Relaxed point defects in ThCo2B2C (I4/mmm)

Each is one defect in a periodic cell, named by the atoms that it adds and removes. Nearby atoms may have rearranged, and its site needn't be the most stable one. Unless it was free, the lattice is the bulk crystal's, which may come from another functional.

One interstitial H atom (B4C2Co4HTh2), relaxed in r2SCAN with the lattice free:
13
Lattice="3.6576 3.6576 0 -1.8371 1.837 -5.1289 -7.3488 7.3488 -10.2572" pbc="T T T"
Co -7.345 9.175 -12.823
Co -5.524 10.996 -12.823
B -5.533 9.184 -11.807
C -5.506 9.157 -10.27
B -1.875 9.184 -8.723
Co -3.645 5.542 -7.718
Co -1.891 7.296 -7.718
H -0.955 8.263 -6.936
B 0.064 7.245 -6.657
Th -1.835 5.486 -5.126
C -0.002 7.31 -5.122
Th 1.824 5.485 -5.028
B 0.018 3.633 -3.6
